Relaxed crystal structures

Er2InTe (Cmcm), relaxed in r2SCAN:
{"group": "Cmcm", "cell": {"a": 4.426, "b": 23.385, "c": 4.269}, "sites": [["Er", "4c", 0, 0.0636, 0.25], ["Er", "4c", 0, 0.326, 0.25], ["In", "4c", 0, 0.4568, 0.25], ["Te", "4c", 0, 0.1933, 0.25]]}

Er2InTe (R-3m), relaxed in r2SCAN:
{"group": "R-3m", "cell": {"a": 4.116, "c": 23.31}, "sites": [["In", "3a", 0, 0, 0], ["Te", "3b", 0, 0, 0.5], ["Er", "6c", 0, 0, 0.2498]]}

CuRhTe4 (P2/m), relaxed in r2SCAN:
{"group": "P2/m", "cell": {"a": 5.413, "b": 3.969, "c": 7.19, "beta": 88.89}, "sites": [["Cu", "1a", 0, 0, 0], ["Rh", "1f", 0, 0.5, 0.5], ["Te", "2m", 0.2839, 0, 0.6218], ["Te", "2n", 0.2099, 0.5, 0.1634]]}

CuRhTe4 (P21/c), relaxed in r2SCAN:
{"group": "P2_1/c", "cell": {"a": 6.631, "b": 6.545, "c": 6.537, "beta": 91.49}, "sites": [["Cu", "2a", 0, 0, 0], ["Rh", "2d", 0.5, 0, 0.5], ["Te", "4e", 0.3809, 0.368, 0.3663], ["Te", "4e", 0.8712, 0.1203, 0.6223]]}
